Relaxed structures: V(110) on HfO2(100) (polar orthorhombic hafnia structure)

The metal film is strained to fit the substrate, and the learned potential PET-MAD placed it. DFT then relaxed the substrate's upper half and the film's two nearest planes, with the rest of the film rigid.

The interface (24 Hf, 48 O and 48 V atoms), relaxed in r2SCAN+rVV10:
120
Lattice="0 5.0449 0 -15.0538 0 0 0 0 28.7805" pbc="T T F"
O -15.025 1.264 5.5
O -10.007 1.264 5.5
O -4.989 1.264 5.5
O -12.582 3.974 5.725
O -7.564 3.974 5.725
O -2.546 3.974 5.725
Hf -13.848 2.541 6.446
Hf -8.83 2.541 6.446
Hf -3.812 2.541 6.446
Hf -11.243 0.1 6.627
Hf -6.225 0.1 6.627
Hf -1.207 0.1 6.627
O -12.309 1.667 7.285
O -7.291 1.667 7.285
O -2.273 1.667 7.285
O -14.933 3.818 7.59
O -9.915 3.818 7.59
O -4.897 3.818 7.59
O -14.923 1.307 8.073
O -9.905 1.307 8.073
O -4.887 1.307 8.073
O -12.265 4.288 8.456
O -7.247 4.288 8.456
O -2.229 4.288 8.456
Hf -11.24 2.564 9.026
Hf -6.222 2.564 9.026
Hf -1.204 2.564 9.026
Hf -13.9 0.035 9.335
Hf -8.882 0.035 9.335
Hf -3.864 0.035 9.335
O -12.907 1.829 9.875
O -7.889 1.829 9.875
O -2.871 1.829 9.875
O -10.24 3.781 10.414
O -5.222 3.781 10.414
O -0.204 3.781 10.414
O -10.24 1.259 10.576
O -5.222 1.259 10.576
O -0.204 1.259 10.576
O -7.851 4.3 11.094
O -2.862 4.338 11.074
O -12.901 4.356 11.083
Hf -13.894 2.527 11.629
Hf -3.832 2.531 11.627
Hf -8.927 2.561 11.642
Hf -6.174 5.031 11.948
Hf -1.18 0.006 11.964
Hf -11.262 0.079 11.998
O -2.229 1.748 12.575
O -12.294 1.818 12.621
O -7.376 1.621 12.699
O -14.874 3.778 12.979
O -4.828 3.785 12.958
O -9.818 3.92 12.961
O -14.887 1.254 13.191
O -4.848 1.279 13.2
O -9.944 1.435 13.265
O -12.246 4.327 13.642
O -7.11 4.248 13.725
O -2.2 4.267 13.659
Hf -1.078 2.568 14.246
Hf -8.666 0.265 14.329
Hf -6.118 2.533 14.258
Hf -11.225 2.752 14.345
Hf -3.79 0.056 14.496
Hf -13.908 5.043 14.538
O -2.647 1.758 15.364
O -12.442 1.212 15.485
O -7.86 2.004 15.468
O -10.096 4.346 15.481
O -4.944 3.682 15.557
O -0.573 4.137 15.598
V -1.66 0.48 16.799
V -4.202 2.072 16.778
V -9.24 3.059 16.841
V -11.685 4.715 16.796
V -9.193 0.552 16.928
V -6.708 1.241 16.934
V -14.077 1.436 16.881
V -1.736 3.01 16.926
V -6.667 3.844 16.873
V -11.693 2.206 17.043
V -14.28 3.821 17.008
V -4.214 4.623 17.147
V -12.915 0.462 18.996
V -5.431 0.457 19.034
V -10.377 1.304 18.993
V -2.905 1.269 18.953
V -0.385 2.144 18.988
V -7.925 2.15 19.009
V -12.931 3.002 19.046
V -5.437 2.955 18.985
V -10.422 3.829 18.973
V -2.868 3.789 19.003
V -7.902 4.647 18.976
V -0.398 4.696 19.002
V -9.16 0.445 21.072
V -1.633 0.445 21.072
V -14.178 1.285 21.072
V -6.651 1.285 21.072
V -11.669 2.126 21.072
V -4.142 2.126 21.072
V -9.16 2.967 21.072
V -1.633 2.967 21.072
V -14.178 3.808 21.072
V -6.651 3.808 21.072
V -11.669 4.649 21.072
V -4.142 4.649 21.072
V -12.924 0.445 23.176
V -5.397 0.445 23.176
V -10.415 1.285 23.176
V -2.888 1.285 23.176
V -7.906 2.126 23.176
V -0.379 2.126 23.176
V -12.924 2.967 23.176
V -5.397 2.967 23.176
V -10.415 3.808 23.176
V -2.888 3.808 23.176
V -7.906 4.649 23.176
V -0.379 4.649 23.176

The substrate's slab alone (24 Hf and 48 O atoms), relaxed in r2SCAN+rVV10:
72
Lattice="0 5.0449 0 -15.0538 0 0 0 0 28.7805" pbc="T T F"
O -15.025 1.264 5.5
O -10.007 1.264 5.5
O -4.989 1.264 5.5
O -12.582 3.974 5.725
O -7.564 3.974 5.725
O -2.546 3.974 5.725
Hf -13.848 2.541 6.446
Hf -8.83 2.541 6.446
Hf -3.812 2.541 6.446
Hf -11.243 0.1 6.627
Hf -6.225 0.1 6.627
Hf -1.207 0.1 6.627
O -12.309 1.667 7.285
O -7.291 1.667 7.285
O -2.273 1.667 7.285
O -14.933 3.818 7.59
O -9.915 3.818 7.59
O -4.897 3.818 7.59
O -14.923 1.307 8.073
O -9.905 1.307 8.073
O -4.887 1.307 8.073
O -12.265 4.288 8.456
O -7.247 4.288 8.456
O -2.229 4.288 8.456
Hf -11.24 2.564 9.026
Hf -6.222 2.564 9.026
Hf -1.204 2.564 9.026
Hf -13.9 0.035 9.335
Hf -8.882 0.035 9.335
Hf -3.864 0.035 9.335
O -12.907 1.829 9.875
O -7.889 1.829 9.875
O -2.871 1.829 9.875
O -10.24 3.781 10.414
O -5.222 3.781 10.414
O -0.204 3.781 10.414
O -10.24 1.259 10.576
O -5.222 1.259 10.576
O -0.204 1.259 10.576
O -12.891 4.322 11.085
O -7.873 4.322 11.085
O -2.855 4.322 11.085
Hf -13.898 2.553 11.652
Hf -8.88 2.553 11.652
Hf -3.862 2.553 11.652
Hf -11.242 0.032 11.956
Hf -6.224 0.032 11.956
Hf -1.206 0.032 11.956
O -12.271 1.749 12.531
O -7.253 1.749 12.531
O -2.235 1.749 12.531
O -14.921 3.827 12.91
O -9.903 3.827 12.91
O -4.885 3.827 12.91
O -14.935 1.291 13.398
O -9.917 1.291 13.398
O -4.899 1.291 13.398
O -12.313 4.177 13.69
O -7.295 4.177 13.69
O -2.277 4.177 13.69
Hf -11.244 2.615 14.357
Hf -6.226 2.615 14.357
Hf -1.208 2.615 14.357
Hf -13.848 0.012 14.536
Hf -8.83 0.012 14.536
Hf -3.812 0.012 14.536
O -12.579 1.442 15.259
O -7.561 1.442 15.259
O -2.543 1.442 15.259
O -15.026 3.782 15.482
O -10.009 3.782 15.482
O -4.991 3.782 15.482

The strained film alone (48 V atoms), relaxed in r2SCAN+rVV10:
48
Lattice="0 5.0449 0 -15.0538 0 0 0 0 28.7805" pbc="T T F"
V -8.915 0.317 17.676
V -1.388 0.317 17.676
V -13.933 1.157 17.676
V -6.406 1.157 17.676
V -11.424 1.998 17.676
V -3.897 1.998 17.676
V -8.915 2.839 17.676
V -1.388 2.839 17.676
V -13.933 3.68 17.676
V -6.406 3.68 17.676
V -11.424 4.521 17.676
V -3.897 4.521 17.676
V -12.68 0.317 19.643
V -5.153 0.317 19.643
V -10.171 1.158 19.643
V -2.644 1.158 19.643
V -7.662 1.999 19.643
V -0.135 1.999 19.643
V -12.68 2.84 19.643
V -5.153 2.839 19.643
V -10.171 3.68 19.643
V -2.644 3.68 19.643
V -7.662 4.521 19.643
V -0.135 4.521 19.643
V -8.917 0.318 21.719
V -1.39 0.318 21.719
V -13.935 1.159 21.719
V -6.408 1.159 21.719
V -11.426 1.999 21.719
V -3.899 1.999 21.719
V -8.917 2.84 21.719
V -1.39 2.84 21.719
V -13.935 3.681 21.719
V -6.408 3.681 21.719
V -11.426 4.522 21.719
V -3.899 4.522 21.719
V -12.68 0.318 23.823
V -5.153 0.318 23.823
V -10.171 1.159 23.823
V -2.644 1.159 23.823
V -7.662 1.999 23.823
V -0.135 1.999 23.823
V -12.68 2.84 23.823
V -5.153 2.84 23.823
V -10.171 3.681 23.823
V -2.644 3.681 23.823
V -7.662 4.522 23.823
V -0.135 4.522 23.823
